Relaxed crystal structures

Be3BN3 (P63mc), relaxed in r2SCAN:
{"group": "P6_3mc", "cell": {"a": 2.745, "c": 13.984}, "sites": [["Be", "2b", "1/3", "2/3", 0.5527], ["Be", "2b", "1/3", "2/3", 0.8197], ["Be", "2a", 0, 0, 0.444], ["B", "2a", 0, 0, 0.2082], ["N", "2b", "1/3", "2/3", -0.0037], ["N", "2b", "1/3", "2/3", 0.6741], ["N", "2a", 0, 0, 0.3217]]}

Be3B2N4 (P63mc), relaxed in r2SCAN:
{"group": "P6_3mc", "cell": {"a": 2.694, "c": 18.183}, "sites": [["Be", "2a", 0, 0, 0.0445], ["Be", "2b", "1/3", "2/3", 0.8719], ["Be", "2b", "1/3", "2/3", 0.4602], ["B", "2b", "1/3", "2/3", 0.6617], ["B", "2b", "1/3", "2/3", 0.2776], ["N", "2b", "1/3", "2/3", -0.0025], ["N", "2a", 0, 0, 0.1356], ["N", "2b", "1/3", "2/3", 0.7497], ["N", "2b", "1/3", "2/3", 0.3647]]}
